Relaxed structures from a DFT study of N on O's site in amorphous In2O3

They can include metastable forms and reference structures, such as a clean host or a free molecule. Learned potentials proposed many of the starting structures, and made any amorphous part.

A periodic cell (In72NO107, charge +1), relaxed in r2SCAN:
180
Lattice="13.5484 0 0 0 13.5484 0 0 0 13.5484" pbc="T T T"
In 0.492 2.488 0.114
O 5.277 4.706 0.117
In 9.65 6.303 0.102
In 3.926 11.277 0.33
In 12.894 6.585 0.521
In 11.328 3.649 0.687
O 0.804 11.334 0.726
O 1.062 0.64 0.949
O 11.18 10.687 0.923
O 12.95 8.651 0.965
O 9.856 8.199 1.121
O 2.819 9.504 1.123
O 3.269 6.367 1.242
In 12.545 12.344 1.24
In 4.463 8.152 1.333
In 6.824 5.478 1.373
O 5.767 11.024 1.354
O 4.464 2.267 1.525
O 11.259 5.644 1.467
In 9.206 10.357 1.47
In 9.336 0.744 1.631
In 2.998 0.645 1.722
O 8.286 12.469 1.731
In 3.829 4.393 1.76
O 0.773 6.001 1.846
O 6.362 7.457 1.858
O 13.162 2.993 2.058
O 8.718 5.242 2.096
O 10.321 2.597 2.163
O 3.217 12.151 2.226
O 11.242 13.525 2.426
O 7.848 1.997 2.584
In 1.711 10.788 2.664
In 12.261 9.441 2.811
O 5.614 4.533 2.928
O 2.309 3.83 3.044
In 1.841 7.291 3.02
In 10.186 6.54 3.085
O 13.248 11.447 3.069
In 6.733 11.916 3.08
In 5.917 2.034 3.16
In 0.34 4.547 3.248
O 8.06 10.104 3.2
O 5.486 0.007 3.301
In 11.912 1.809 3.333
O 3.707 8.043 3.376
In 7.127 8.286 3.545
O 0.774 9.023 3.525
In 8.997 3.555 3.555
O 11.814 7.62 3.74
O 2.764 0.825 3.834
O 10.873 10.583 3.908
O 12.045 3.996 4.199
In 3.839 12.57 4.283
O 8.745 7.319 4.363
O 5.398 10.865 4.368
N 10.75 4.87 4.467
In 2.944 2.75 4.665
O 0.871 6.142 4.681
O 2.652 10.76 4.667
In 12.142 12.206 4.675
O 12.794 0.674 4.829
O 4.99 2.513 4.926
O 10.066 2.06 5.008
O 7.486 3.98 4.958
In 5.76 5.293 5.005
O 5.929 7.477 5.038
In 9.213 10.785 5.044
O 7.839 12.439 5.011
In 4.291 9.115 5.059
O 3.78 4.827 5.565
In 12.211 6.817 5.605
In 1.011 9.608 5.584
In 9.126 0.428 5.931
O 0.002 11.368 6.007
O 10.474 12.332 6.044
O 1.526 2.703 6.171
In 11.109 3.633 6.177
In 2.387 6.185 6.179
O 7.881 9.663 6.154
In 6.174 11.425 6.234
O 2.588 8.274 6.261
O 4.698 13.054 6.3
In 8.26 7.484 6.38
O 13.006 8.518 6.506
In 0.051 1.206 6.634
In 5.484 1.581 6.661
O 7.522 1.37 6.947
O 4.983 9.786 6.932
In 7.762 3.729 7.008
O 7.08 5.794 6.969
O 10.349 7.371 6.956
O 12.224 5.327 7.084
O 12.303 2.61 7.551
O 9.671 3.941 7.718
O 1.504 0.218 7.836
O 5.898 3.413 7.767
In 2.63 3.157 7.899
O 1.744 5.171 7.863
In 11.56 8.993 7.979
In 0.509 11.807 7.96
O 7.147 11.966 7.972
In 3.445 13.074 7.986
O 3.99 1.594 8.102
O 12.613 13.389 8.107
O 9.707 0.524 8.153
In 3.521 8.902 8.201
O 9.956 10.388 8.22
O 2.451 11.009 8.178
In 7.885 10.049 8.295
In 10.868 12.285 8.319
O 4.257 6.86 8.354
O 7.878 7.948 8.438
In 10.585 5.935 8.547
In 13.411 4.404 8.613
In 6.251 6.436 8.817
In 7.727 0.2 8.883
O 12.595 10.62 8.877
In 10.605 2.369 9.079
O 1.083 2.766 9.343
O 11.886 7.486 9.385
O 1.845 8.047 9.443
In 2.716 6.097 9.629
O 3.491 3.982 9.656
O 11.539 4.322 9.651
In 0.298 0.843 9.789
In 5.418 3.031 9.757
O 4.271 9.701 9.958
O 3.729 12.88 10.002
O 6.324 1.159 10.09
O 9.225 6.029 10.175
O 8.937 2.568 10.33
In 2.778 11.067 10.312
O 11.944 1.455 10.365
O 6.385 4.841 10.377
O 0.422 5.577 10.408
O 7.604 9.958 10.384
O 0.843 12.353 10.384
In 0.088 7.726 10.523
In 8.575 7.963 10.561
O 10.834 12.251 10.594
O 6.463 7.533 10.671
O 8.131 12.906 10.783
In 12.644 11.285 10.91
In 2.474 2.957 11.217
In 8.371 4.42 11.339
In 9.136 11.15 11.261
O 10.058 9.229 11.39
In 5.725 9.487 11.369
In 4.9 0.022 11.504
In 11.994 5.087 11.481
O 3.539 5.95 11.538
O 4.407 2.195 11.589
O 1.2 1.364 11.731
In 8.03 1.238 11.754
O 13.079 9.475 11.764
In 11.267 0.533 12.051
In 5.57 6.232 12.07
O 5.37 11.451 12.173
O 2.368 10.878 12.287
O 11.483 6.944 12.479
O 10.193 4.481 12.58
O 0.938 7.392 12.623
O 7.455 3.036 12.661
O 12.709 12.658 12.652
In 1.379 12.934 12.73
O 7.706 6.016 12.9
O 5.073 8.193 12.897
O 6.353 0.509 13.011
O 9.486 0.504 13.105
In 2.172 5.811 13.066
In 11.295 9.027 13.069
O 8.359 10.683 13.136
O 2.26 3.706 13.226
O 13.12 4.565 13.151
O 3.468 13.315 13.231
O 12.057 1.945 13.326
In 5.568 2.586 13.289
In 1.109 9.45 13.309
In 6.942 12.106 13.534

A periodic cell (In72NO107, charge +1), relaxed in HSE06:
180
Lattice="13.5484 0 0 0 13.5484 0 0 0 13.5484" pbc="T T T"
In 0.488 2.526 0.108
O 5.282 4.721 0.135
In 9.651 6.315 0.121
In 3.906 11.284 0.329
In 12.9 6.593 0.537
In 11.318 3.665 0.703
O 0.779 11.34 0.742
O 1.116 0.713 0.922
O 11.119 10.675 0.904
O 9.809 8.233 1.019
O 12.926 8.66 0.988
O 2.813 9.519 1.102
O 3.237 6.349 1.22
In 12.485 12.266 1.241
In 4.428 8.129 1.324
O 5.746 11.055 1.349
In 6.831 5.504 1.386
In 9.14 10.318 1.383
O 4.483 2.285 1.524
O 11.239 5.668 1.478
In 9.328 0.734 1.608
In 3.016 0.65 1.715
O 8.264 12.47 1.707
In 3.857 4.425 1.801
O 0.722 6.03 1.921
O 6.337 7.472 1.87
O 13.161 2.987 2.062
O 8.707 5.228 2.131
O 10.317 2.58 2.156
O 3.184 12.154 2.218
O 11.236 13.537 2.353
O 7.843 1.97 2.598
In 1.687 10.791 2.665
O 5.623 4.587 2.935
In 12.251 9.394 2.859
In 5.911 1.973 3.146
O 2.321 3.844 3.058
In 1.806 7.29 3.071
O 13.221 11.428 3.076
In 6.744 11.888 3.075
In 10.2 6.432 3.17
O 8.086 10.086 3.17
In 11.914 1.777 3.308
In 0.339 4.529 3.26
O 5.49 13.515 3.287
O 3.665 8.044 3.361
In 7.154 8.272 3.542
In 8.989 3.503 3.572
O 0.759 9.026 3.555
O 2.801 0.824 3.816
O 11.797 7.571 3.79
O 10.937 10.523 4.02
O 12.037 3.955 4.19
In 3.844 12.552 4.263
O 8.747 7.294 4.375
O 5.412 10.845 4.367
N 10.759 4.761 4.457
O 2.66 10.751 4.64
In 2.955 2.736 4.656
O 0.874 6.123 4.725
In 12.175 12.163 4.735
O 12.777 0.652 4.824
O 4.996 2.487 4.898
O 10.044 2.035 5.027
O 7.495 4.007 4.973
In 5.777 5.321 4.991
O 5.911 7.486 4.994
In 4.297 9.098 5.043
In 9.219 10.787 5.03
O 7.842 12.414 5
O 3.811 4.846 5.553
In 1.043 9.612 5.602
In 12.271 6.833 5.656
In 9.122 0.409 5.942
O 0.066 11.373 6.031
O 10.469 12.331 6.046
O 1.539 2.678 6.154
In 11.091 3.617 6.195
In 2.412 6.17 6.19
O 7.923 9.645 6.153
In 6.155 11.416 6.232
O 2.6 8.259 6.264
O 4.686 13.039 6.29
In 8.312 7.488 6.397
O 13.025 8.544 6.526
In 0.035 1.204 6.624
In 5.49 1.588 6.645
O 7.507 1.334 6.936
O 4.961 9.782 6.914
In 7.763 3.758 7.01
O 7.1 5.824 6.981
O 10.378 7.368 6.987
O 12.227 5.321 7.094
O 12.296 2.607 7.545
O 9.666 3.94 7.727
O 1.488 0.232 7.839
O 5.926 3.393 7.773
In 2.601 3.128 7.902
O 1.759 5.155 7.865
O 7.15 11.951 7.948
O 3.975 1.594 8.038
In 11.581 9.004 8.002
In 0.513 11.811 7.995
In 3.427 13.086 7.966
O 12.607 13.378 8.082
O 9.69 0.521 8.163
In 3.53 8.908 8.212
O 9.983 10.399 8.229
O 2.457 11.026 8.2
In 7.923 10.06 8.28
In 10.864 12.303 8.341
O 4.291 6.879 8.37
O 7.896 7.967 8.442
In 13.412 4.418 8.633
In 10.605 5.942 8.575
In 6.278 6.465 8.826
In 7.701 0.189 8.864
O 12.608 10.618 8.892
In 10.597 2.372 9.089
O 1.063 2.766 9.336
O 11.916 7.494 9.389
O 1.853 8.001 9.43
O 3.488 3.951 9.648
In 2.757 6.085 9.609
O 11.547 4.327 9.67
In 0.283 0.84 9.779
In 5.436 3.056 9.761
O 4.24 9.693 9.987
O 3.762 12.893 9.975
O 6.325 1.179 10.071
O 9.231 6.05 10.182
O 11.922 1.409 10.341
O 8.957 2.599 10.35
In 2.798 11.108 10.325
O 0.823 12.354 10.347
O 6.398 4.863 10.368
O 0.408 5.576 10.425
O 7.595 9.975 10.359
In 0.113 7.716 10.53
In 8.582 7.986 10.552
O 10.839 12.227 10.607
O 6.489 7.549 10.685
O 8.147 12.931 10.753
In 12.651 11.286 10.917
In 2.471 2.923 11.196
In 9.119 11.165 11.243
In 8.383 4.435 11.349
O 10.034 9.243 11.397
In 5.724 9.496 11.366
In 4.89 0.041 11.499
In 11.993 5.092 11.504
O 3.579 5.97 11.509
O 4.41 2.203 11.587
O 1.202 1.34 11.697
In 8.03 1.251 11.729
O 13.077 9.475 11.771
In 11.284 0.549 12.067
In 5.596 6.249 12.079
O 5.34 11.451 12.169
O 2.321 10.92 12.283
O 11.499 6.945 12.493
O 7.431 3.039 12.621
O 10.189 4.507 12.6
O 0.951 7.401 12.644
O 12.708 12.666 12.666
In 1.367 12.961 12.761
O 7.707 6.007 12.926
O 5.087 8.196 12.904
O 6.349 0.522 12.983
In 2.207 5.825 13.012
O 9.494 0.554 13.085
O 2.214 3.731 13.142
In 11.285 9.015 13.058
O 8.295 10.721 13.09
O 13.096 4.597 13.185
O 3.472 13.315 13.23
O 12.071 2.02 13.263
In 5.562 2.614 13.277
In 1.09 9.467 13.316
In 6.897 12.131 13.534

A periodic cell (In72NO107, net moment 1 μB), relaxed in r2SCAN:
180
Lattice="13.5484 0 0 0 13.5484 0 0 0 13.5484" pbc="T T T"
In 0.504 2.599 0.119
In 9.61 6.31 0.077
O 5.416 4.813 0.16
In 3.923 11.342 0.344
In 12.848 6.611 0.621
In 11.227 3.649 0.728
O 0.784 11.385 0.717
O 1.03 0.737 0.933
O 11.162 10.664 0.908
O 12.965 8.675 0.982
O 9.867 8.183 1.15
O 2.816 9.586 1.117
O 3.104 6.336 1.153
In 12.504 12.311 1.24
In 4.314 8.099 1.316
O 5.768 11.135 1.341
In 9.181 10.305 1.393
O 4.512 2.29 1.516
O 11.186 5.63 1.485
In 9.293 0.78 1.6
In 3.713 4.376 1.644
In 2.967 0.722 1.682
In 6.648 5.65 1.665
O 8.261 12.53 1.685
O 12.989 3.066 1.938
O 8.619 5.327 1.925
O 0.595 5.982 2.048
O 6.262 7.65 1.955
O 10.275 2.588 2.198
O 3.171 12.222 2.229
O 11.232 0.045 2.278
O 7.734 2.087 2.428
In 1.697 10.798 2.659
In 12.249 9.414 2.825
O 2.241 3.81 2.997
O 5.396 4.629 2.998
In 10.023 6.638 3.077
In 1.732 7.232 3.135
O 13.226 11.424 3.063
In 6.754 11.913 3.071
In 5.876 2.012 3.201
O 8.166 10.177 3.167
In 11.926 1.751 3.378
In 0.263 4.434 3.361
O 3.586 8 3.367
O 5.489 13.509 3.431
In 8.91 3.534 3.538
O 0.754 9.04 3.577
O 11.758 7.579 3.732
In 6.905 8.575 3.701
O 2.727 0.916 3.782
O 10.947 10.491 4.047
O 8.544 7.437 4.311
O 5.677 10.451 4.285
In 3.728 12.681 4.287
N 10.294 4.973 4.482
O 12.735 3.272 4.645
O 2.734 10.783 4.626
In 2.914 2.838 4.663
O 12.793 0.493 4.811
O 0.819 6.156 4.819
In 12.173 12.086 4.776
O 10.02 2.007 4.944
O 4.924 2.459 4.937
O 7.328 3.863 4.899
In 9.209 10.767 5.043
O 7.816 12.414 5.016
In 5.688 5.306 5.073
O 5.766 7.456 5.086
In 4.207 9.061 5.071
O 3.719 4.787 5.622
In 12.251 6.924 5.627
In 1.026 9.623 5.616
In 9.143 0.398 5.933
In 11.196 3.71 5.996
O 0.156 11.415 6.009
O 10.444 12.262 6.092
O 1.606 2.638 6.225
O 7.881 9.659 6.173
In 6.159 11.344 6.189
In 2.387 6.19 6.269
O 2.534 8.287 6.294
O 4.668 12.981 6.258
In 8.261 7.473 6.371
In 0.008 1.272 6.542
O 12.948 8.644 6.531
In 5.495 1.552 6.649
O 7.513 1.309 6.932
In 7.798 3.699 6.939
O 7.067 5.754 6.888
O 10.342 7.437 6.938
O 4.897 9.803 6.93
O 12.215 5.393 7.054
O 12.305 2.667 7.536
O 9.725 3.92 7.584
O 5.94 3.395 7.736
O 1.492 0.278 7.855
In 2.65 3.112 7.933
O 1.725 5.134 7.897
In 11.494 9.039 8.04
In 0.49 11.866 7.983
O 7.051 11.895 7.986
In 3.429 13.069 7.978
O 12.585 13.411 8.001
O 9.676 0.502 8.146
O 4.043 1.553 8.113
In 3.482 8.906 8.234
O 2.425 11.044 8.196
O 4.169 6.821 8.261
In 7.821 9.988 8.343
O 7.767 7.912 8.398
O 9.881 10.411 8.389
In 10.861 12.301 8.364
In 10.62 5.951 8.504
In 13.393 4.395 8.589
In 6.192 6.412 8.733
In 7.704 0.118 8.862
O 12.544 10.693 8.881
In 10.625 2.389 8.972
O 1.103 2.815 9.386
O 11.911 7.506 9.37
O 1.827 8.037 9.438
O 3.544 3.949 9.642
In 2.678 6.074 9.634
In 0.332 0.894 9.742
In 5.476 3.028 9.737
O 11.552 4.345 9.67
O 9.143 6.013 9.95
O 4.204 9.741 9.977
O 3.716 12.942 10.015
O 6.356 1.15 10.075
O 11.929 1.369 10.231
O 8.978 2.588 10.253
O 6.379 4.856 10.33
In 2.753 11.14 10.324
O 0.449 5.59 10.403
O 7.541 9.868 10.438
O 0.819 12.396 10.377
O 6.217 7.541 10.553
In 0.072 7.737 10.551
O 10.8 12.264 10.634
In 8.4 7.81 10.738
O 8.112 12.865 10.794
In 12.623 11.361 10.935
In 8.434 4.463 11.21
In 9.13 11.069 11.195
In 2.565 2.955 11.25
O 9.977 9.126 11.427
In 5.645 9.487 11.386
In 4.912 0.073 11.511
In 12.089 5 11.538
O 3.474 5.839 11.545
O 4.504 2.248 11.631
In 8.064 1.267 11.677
O 1.238 1.397 11.714
O 13.04 9.544 11.766
In 11.31 0.669 12.028
In 5.526 6.22 12.028
O 5.342 11.485 12.171
O 2.35 10.957 12.298
O 7.899 6.379 12.437
O 7.509 3.108 12.546
O 11.541 6.924 12.497
O 10.217 4.518 12.558
O 0.953 7.505 12.59
O 12.695 12.773 12.673
In 1.365 13.004 12.739
O 12.122 2.382 12.907
O 5.04 8.162 12.911
O 6.405 0.564 12.988
In 1.976 5.754 12.97
In 11.3 9.002 13.036
O 9.546 0.691 13.075
O 13.456 4.793 13.12
O 8.345 10.704 13.101
O 3.466 13.379 13.24
In 5.699 2.652 13.332
O 2.388 3.653 13.315
In 1.102 9.502 13.296
In 6.954 12.147 13.487

A periodic cell (In72NO107, net moment 1 μB), relaxed in HSE06:
180
Lattice="13.5484 0 0 0 13.5484 0 0 0 13.5484" pbc="T T T"
In 0.512 2.653 0.132
In 9.611 6.317 0.088
O 5.431 4.829 0.155
In 3.899 11.355 0.341
In 12.854 6.615 0.64
O 0.757 11.397 0.715
In 11.203 3.657 0.755
O 1.064 0.802 0.906
O 11.113 10.663 0.86
O 12.949 8.679 1.003
O 3.099 6.325 1.122
O 9.867 8.19 1.109
O 2.801 9.601 1.097
In 12.454 12.257 1.23
In 4.287 8.096 1.303
In 9.151 10.254 1.349
O 5.734 11.158 1.346
O 4.53 2.3 1.5
O 11.189 5.635 1.496
In 9.295 0.765 1.592
In 2.97 0.727 1.669
In 3.731 4.399 1.655
In 6.648 5.685 1.661
O 8.232 12.547 1.681
O 12.978 3.072 1.938
O 8.612 5.374 1.9
O 6.232 7.672 1.962
O 0.568 6.002 2.102
O 11.244 0.062 2.235
O 10.262 2.576 2.205
O 3.125 12.23 2.22
O 7.738 2.038 2.493
In 1.672 10.796 2.65
In 12.24 9.374 2.864
O 2.256 3.817 3.002
O 5.392 4.696 2.986
In 10.014 6.572 3.116
O 8.184 10.157 3.144
O 13.199 11.402 3.056
In 6.764 11.869 3.074
In 5.854 1.906 3.166
In 1.706 7.235 3.18
O 3.546 8.016 3.346
In 11.924 1.74 3.375
In 0.274 4.416 3.364
O 5.48 13.439 3.425
In 8.897 3.449 3.604
O 0.737 9.042 3.598
In 6.918 8.557 3.707
O 2.778 0.932 3.759
O 11.726 7.548 3.776
O 10.969 10.463 4.09
O 8.542 7.419 4.33
O 5.707 10.406 4.295
In 3.71 12.671 4.275
N 10.258 4.909 4.489
O 12.714 3.272 4.628
O 2.73 10.778 4.599
In 2.944 2.844 4.661
O 12.789 0.484 4.809
O 0.827 6.146 4.849
In 12.189 12.069 4.795
O 4.953 2.439 4.898
O 7.336 3.909 4.937
O 10.009 1.976 4.958
In 9.215 10.764 5.037
O 7.813 12.382 5.013
In 5.694 5.324 5.053
O 5.738 7.45 5.05
In 4.206 9.044 5.056
O 3.736 4.794 5.607
In 1.043 9.62 5.624
In 12.274 6.927 5.661
In 9.133 0.376 5.948
In 11.201 3.702 6.009
O 0.176 11.405 6.017
O 10.444 12.269 6.073
O 1.622 2.614 6.203
O 7.912 9.645 6.176
In 6.148 11.323 6.194
O 4.655 12.956 6.244
In 2.399 6.173 6.278
O 2.538 8.27 6.287
In 8.302 7.478 6.392
In 0.003 1.27 6.538
O 12.964 8.646 6.535
In 5.508 1.565 6.629
O 7.496 1.256 6.932
O 7.07 5.79 6.909
O 4.862 9.799 6.913
In 7.8 3.753 6.961
O 10.366 7.423 6.966
O 12.219 5.384 7.066
O 12.301 2.66 7.535
O 9.729 3.904 7.588
O 5.971 3.371 7.746
O 1.483 0.279 7.851
In 2.62 3.074 7.94
O 1.738 5.111 7.895
O 4.032 1.548 8.045
In 11.529 9.046 8.047
In 0.492 11.868 7.99
O 7.062 11.87 7.976
In 3.421 13.075 7.957
O 12.583 13.401 7.992
O 9.665 0.489 8.155
In 3.48 8.906 8.244
O 2.423 11.063 8.215
O 4.184 6.832 8.283
In 7.875 9.994 8.342
O 9.922 10.407 8.334
O 7.783 7.93 8.407
In 10.863 12.306 8.376
In 10.649 5.963 8.54
In 13.397 4.397 8.606
In 6.204 6.447 8.743
In 7.686 0.1 8.854
O 12.565 10.694 8.887
In 10.62 2.387 8.978
O 1.077 2.801 9.369
O 11.94 7.521 9.376
O 1.825 8.003 9.414
O 3.529 3.905 9.645
In 2.689 6.06 9.62
In 0.314 0.886 9.736
In 5.486 3.047 9.738
O 11.57 4.349 9.691
O 9.157 6.024 9.956
O 4.17 9.732 10.001
O 3.756 12.946 9.987
O 6.362 1.167 10.061
O 11.911 1.341 10.228
O 9.004 2.613 10.278
O 6.379 4.874 10.319
In 2.766 11.176 10.332
O 0.456 5.585 10.409
O 7.544 9.884 10.428
O 0.804 12.405 10.366
O 6.235 7.557 10.564
In 0.096 7.728 10.558
O 10.791 12.215 10.624
In 8.404 7.814 10.747
O 8.125 12.887 10.783
In 12.623 11.37 10.936
In 8.441 4.479 11.219
In 9.111 11.081 11.219
In 2.567 2.923 11.251
In 5.644 9.498 11.376
In 4.92 0.078 11.503
O 3.489 5.861 11.52
O 9.944 9.13 11.455
O 4.507 2.241 11.624
In 12.1 4.979 11.573
In 8.072 1.277 11.663
O 1.235 1.387 11.686
O 13.03 9.556 11.77
In 5.528 6.24 12.025
In 11.344 0.733 12.063
O 5.324 11.487 12.175
O 2.317 10.994 12.292
O 7.917 6.382 12.427
O 7.491 3.11 12.517
O 11.562 6.915 12.512
O 10.22 4.532 12.582
O 0.971 7.534 12.585
O 12.684 12.803 12.679
In 1.349 13.03 12.755
O 12.147 2.48 12.877
In 1.994 5.773 12.935
O 5.049 8.173 12.911
O 6.408 0.571 12.97
In 11.301 8.986 13.026
O 9.57 0.758 13.071
O 13.497 4.841 13.131
O 8.298 10.734 13.1
O 3.464 13.382 13.237
In 5.69 2.674 13.305
O 2.388 3.665 13.277
In 1.084 9.524 13.29
In 6.914 12.164 13.511

A periodic cell (In72NO107, charge -1), relaxed in r2SCAN:
180
Lattice="13.5484 0 0 0 13.5484 0 0 0 13.5484" pbc="T T T"
In 0.495 2.655 0.098
O 5.388 4.808 0.173
In 9.565 6.375 0.228
In 3.867 11.336 0.29
O 11.001 10.869 0.465
In 12.795 6.656 0.686
O 0.751 11.424 0.653
In 11.157 3.666 0.836
O 1.014 0.793 0.876
O 9.909 8.315 0.974
O 12.879 8.742 1.032
O 2.751 9.575 1.075
O 3.055 6.337 1.163
In 12.427 12.23 1.177
In 4.286 8.11 1.274
In 9.163 10.322 1.261
O 5.711 11.061 1.263
O 4.462 2.285 1.496
In 2.937 0.683 1.625
In 9.287 0.714 1.608
In 3.677 4.37 1.619
O 8.208 12.5 1.599
In 6.629 5.626 1.662
O 11.16 5.642 1.651
O 12.952 3.036 1.942
O 6.247 7.632 1.884
O 8.594 5.37 1.991
O 0.508 6.048 2.146
O 3.095 12.181 2.167
O 10.221 2.545 2.261
O 11.217 13.539 2.291
O 7.695 1.961 2.515
In 1.634 10.75 2.617
O 2.228 3.88 3.044
O 5.362 4.615 3.004
In 12.237 9.196 2.978
O 13.158 11.327 3.002
In 6.709 11.836 3.001
O 8.175 10.163 3.059
In 5.787 1.891 3.165
In 1.768 7.202 3.181
O 5.381 13.401 3.228
O 3.567 8.059 3.303
In 11.891 1.711 3.404
In 0.222 4.438 3.356
In 9.993 6.252 3.456
In 6.926 8.544 3.623
O 0.721 8.977 3.649
O 2.524 0.829 3.691
In 8.814 3.253 3.743
O 11.73 7.352 3.922
O 10.956 10.406 4.033
O 5.728 10.365 4.25
In 3.652 12.678 4.241
O 8.641 7.595 4.313
In 2.782 2.699 4.615
O 12.642 3.318 4.615
O 2.712 10.734 4.551
In 12.167 12.062 4.733
O 12.806 0.478 4.802
O 4.696 2.079 4.857
O 0.93 6.135 4.901
O 5.675 7.418 4.9
O 7.784 12.331 4.933
O 9.999 1.835 4.96
N 9.661 4.772 4.974
In 5.625 5.335 5.024
In 4.221 9.06 5.031
In 9.186 10.716 4.957
O 6.982 3.528 5.07
In 1.1 9.687 5.646
O 3.79 4.621 5.814
In 12.505 6.957 5.792
In 9.064 0.292 5.968
O 0.183 11.476 5.973
In 11.219 3.767 6.056
O 10.435 12.204 6.06
O 4.537 12.751 6.145
O 1.54 2.652 6.222
O 7.922 9.654 6.194
In 6.137 11.34 6.174
In 2.535 6.19 6.329
O 2.569 8.281 6.276
In 8.431 7.562 6.377
In 5.813 2.171 6.535
In 13.539 1.253 6.557
O 13.028 8.744 6.619
In 8.149 4.234 6.697
O 7.021 5.981 6.729
O 7.315 0.876 6.917
O 4.959 9.705 6.9
O 10.453 7.453 7.036
O 12.298 5.388 7.12
O 12.318 2.671 7.555
O 1.565 0.295 7.844
In 2.734 3.204 7.828
O 9.848 3.982 7.786
O 4.265 1.766 7.914
O 6.487 3.602 7.894
O 1.741 5.165 7.911
In 3.571 13.286 7.864
O 6.965 11.794 8.03
In 0.543 11.883 7.966
O 12.625 13.419 7.987
In 11.521 9.078 8.125
O 9.645 0.494 8.172
O 4.194 6.805 8.205
In 3.495 8.935 8.221
O 2.41 10.983 8.176
O 7.865 7.863 8.433
In 7.828 9.953 8.352
O 9.887 10.428 8.419
In 10.876 12.319 8.361
In 10.709 5.962 8.62
In 13.46 4.377 8.665
In 6.23 6.407 8.716
In 7.621 0.038 8.855
O 12.553 10.768 8.891
In 10.637 2.369 9.002
O 1.224 2.816 9.332
O 12.018 7.51 9.394
O 1.878 8.015 9.456
O 3.643 3.989 9.571
In 2.736 6.078 9.643
In 0.413 0.921 9.729
In 5.571 3.078 9.712
O 11.658 4.352 9.77
O 4.229 9.783 9.949
O 3.745 13.05 9.901
O 9.213 6.008 10.048
O 6.393 1.193 10.102
O 12.006 1.375 10.208
In 2.808 11.226 10.262
O 6.413 4.903 10.396
O 7.537 9.865 10.43
O 0.847 12.447 10.394
O 9.156 2.592 10.456
O 0.608 5.537 10.505
O 6.21 7.556 10.526
In 0.14 7.692 10.598
O 10.784 12.305 10.623
In 8.401 7.809 10.758
O 8.067 12.853 10.821
In 12.618 11.431 10.954
In 2.592 3.047 11.203
In 9.137 11.072 11.188
In 8.46 4.477 11.299
O 9.999 9.128 11.308
In 5.655 9.51 11.367
In 4.901 0.118 11.475
O 4.5 2.284 11.592
O 3.507 5.8 11.562
In 8.065 1.263 11.696
O 1.252 1.491 11.697
In 12.072 4.881 11.689
O 13.047 9.577 11.729
In 11.316 0.792 12.014
In 5.557 6.238 12.033
O 5.277 11.527 12.099
O 2.35 10.981 12.236
O 7.872 6.404 12.5
O 11.568 6.893 12.528
O 7.488 3.105 12.58
O 0.943 7.549 12.632
O 12.699 12.895 12.644
O 10.159 4.58 12.72
In 1.342 13.058 12.695
O 12.099 2.607 12.813
In 1.958 5.779 12.939
O 4.996 8.181 12.87
In 11.286 9.006 12.947
O 6.376 0.575 12.989
O 8.192 10.624 13.01
O 9.582 0.753 13.096
O 13.496 4.86 13.227
O 3.446 13.397 13.188
In 5.656 2.66 13.309
O 2.4 3.679 13.312
In 1.071 9.552 13.253
In 6.885 12.13 13.424
